Relaxed surfaces of NbTi4N5 (C2/m)

Miller indices refer to the conventional cell with roughly a = 10.0 Å, b = 3.0 Å, c = 7.4 Å, beta = 119.5°. A slab's termination, or an adsorbate's site, needn't be the most stable one. Unless it was free, the lattice is the bulk crystal's, which may come from another functional.

A (31-2) slab (25 N, 5 Nb and 20 Ti atoms), relaxed in r2SCAN:
50
Lattice="6.7502 0 0 0.0086 6.7556 0 0 0 23.4295" pbc="T T F"
N 2.669 5.394 7.234
N 0.023 0.032 7.423
N 4.05 1.388 7.408
N 1.36 2.694 7.43
N 5.437 4.025 7.367
Ti 2.02 0.665 7.573
Ti 6.1 2.074 7.587
Ti 3.366 3.365 7.576
Ti 0.72 4.739 7.56
Nb 4.711 6.064 7.568
N 0.668 4.725 9.536
Nb 2.763 5.442 9.508
Ti 0.024 0.019 9.593
N 2.022 0.732 9.591
Ti 4.068 1.33 9.593
N 6.093 2.052 9.575
Ti 1.381 2.707 9.596
N 3.403 3.339 9.583
Ti 5.385 4.085 9.551
N 4.824 6.119 9.655
N 0.011 0.063 11.712
Ti 2.042 0.687 11.741
N 4.076 1.369 11.715
Ti 6.109 2.051 11.688
N 1.39 2.675 11.718
Ti 3.382 3.398 11.668
N 5.386 4.049 11.697
Nb 0.705 4.747 11.715
N 2.774 5.445 11.732
Ti 4.778 6.096 11.762
Ti 0.021 0.032 13.833
Ti 4.084 1.408 13.836
N 6.129 2.006 13.838
Ti 1.377 2.72 13.837
N 3.337 3.375 13.774
N 4.758 6.155 13.846
N 2.059 0.687 13.854
Nb 5.397 4.052 13.921
N 0.742 4.769 13.894
Ti 2.775 5.409 13.878
Ti 2.052 0.664 15.842
Ti 6.132 2.074 15.857
Nb 3.449 3.43 15.862
Ti 0.69 4.755 15.869
Ti 4.794 6.129 15.853
N 0.042 0.044 15.999
N 4.102 1.351 16.022
N 1.378 2.707 16.007
N 2.724 5.469 16.062
N 5.491 4.1 16.196

A (101) slab (25 N, 5 Nb and 20 Ti atoms), relaxed in r2SCAN:
50
Lattice="3.0134 0 0 0 15.1344 0 0 0 23.4066" pbc="T T F"
N 0 3.12 7.34
N 0 12.107 7.307
N 0 15.096 7.346
N 0 6.082 7.408
N 0 9.095 7.412
Nb 1.507 1.54 7.567
Ti 1.507 4.583 7.566
Ti 1.507 7.588 7.569
Ti 1.507 10.614 7.561
Ti 1.507 13.605 7.554
N 1.507 7.581 9.538
Nb 0 12.122 9.544
Ti 0 0.045 9.551
N 1.507 1.54 9.623
Ti 0 3.039 9.551
N 1.507 4.56 9.564
Ti 0 6.083 9.572
Ti 0 9.078 9.572
N 1.507 10.539 9.577
N 1.507 13.715 9.581
N 0 0.023 11.703
Ti 1.507 1.528 11.676
N 0 3.04 11.665
Ti 1.507 4.538 11.694
N 0 5.994 11.701
Nb 1.507 7.59 11.703
N 0 9.186 11.706
Ti 1.507 10.642 11.712
N 0 12.139 11.742
Ti 1.507 13.652 11.73
N 1.507 1.465 13.826
N 1.507 4.641 13.83
Ti 0 6.101 13.834
Ti 0 9.097 13.834
N 1.507 10.62 13.843
N 1.507 13.64 13.783
Ti 0 0 13.856
Nb 0 3.057 13.862
N 1.507 7.599 13.869
Ti 0 12.141 13.855
Ti 1.507 4.565 15.845
Ti 1.507 7.591 15.838
Ti 1.507 10.597 15.841
Nb 1.507 13.64 15.839
Ti 1.507 1.575 15.852
N 0 6.085 15.995
N 0 9.097 15.999
N 0 0.083 16.061
N 0 3.073 16.1
N 0 12.059 16.066
